Relaxed point defects in LuBiO2 (R-3m)

Each is one defect in a periodic cell, named by the atoms that it adds and removes. Nearby atoms may have rearranged, and its site needn't be the most stable one. Unless it was free, the lattice is the bulk crystal's, which may come from another functional.

One O vacancy (Bi12Lu12O23), relaxed in r2SCAN:
47
Lattice="-6.8511 1.9777 -6.8917 -8.5639 -4.9443 -13.7834 -10.2766 -5.9332 0" pbc="T T T"
Bi -18.874 -6.877 -17.24
Bi -13.713 -3.984 -17.227
O -18.827 -6.908 -14.842
O -15.443 -6.933 -14.84
O -10.266 -3.966 -14.814
O -13.76 -3.93 -14.716
Lu -17.145 -7.959 -13.789
Lu -20.526 -7.902 -13.797
Lu -15.419 -5.061 -13.792
Lu -11.987 -4.943 -13.765
Lu -8.556 -4.94 -13.761
O -15.378 -8.878 -12.704
O -17.144 -5.969 -12.698
O -13.684 -5.987 -12.73
O -10.3 -5.947 -12.652
O -11.94 -2.948 -12.726
O -18.879 -8.874 -12.65
Bi -15.409 -8.896 -10.394
Bi -12.108 -2.97 -10.408
Bi -13.68 -5.985 -10.349
Bi -17.098 -5.862 -10.349
Bi -10.211 -5.896 -10.327
Bi -8.594 -2.962 -10.335
O -13.683 -5.928 -7.951
O -12.013 -2.985 -7.949
O -5.132 -2.963 -7.942
O -6.856 0.014 -7.922
O -10.202 -5.89 -7.823
O -8.571 -3.03 -7.824
Lu -15.393 -6.903 -6.905
Lu -11.975 -6.914 -6.87
Lu -13.752 -3.946 -6.897
Lu -10.38 -3.901 -6.9
Lu -6.767 -3.907 -6.926
Lu -8.561 -0.987 -6.873
O -13.69 -7.904 -5.836
O -15.412 -4.991 -5.758
O -12.029 -4.94 -5.806
O -10.314 -1.935 -5.839
O -6.81 -1.944 -5.834
Bi -8.537 -4.929 -4.061
Bi -11.913 -4.954 -3.457
Bi -6.913 -2.078 -3.516
Bi -3.394 -1.96 -3.462
O -3.396 -1.961 -1.065
O -8.597 -4.964 -0.875
Lu -5.135 -2.965 -0.044
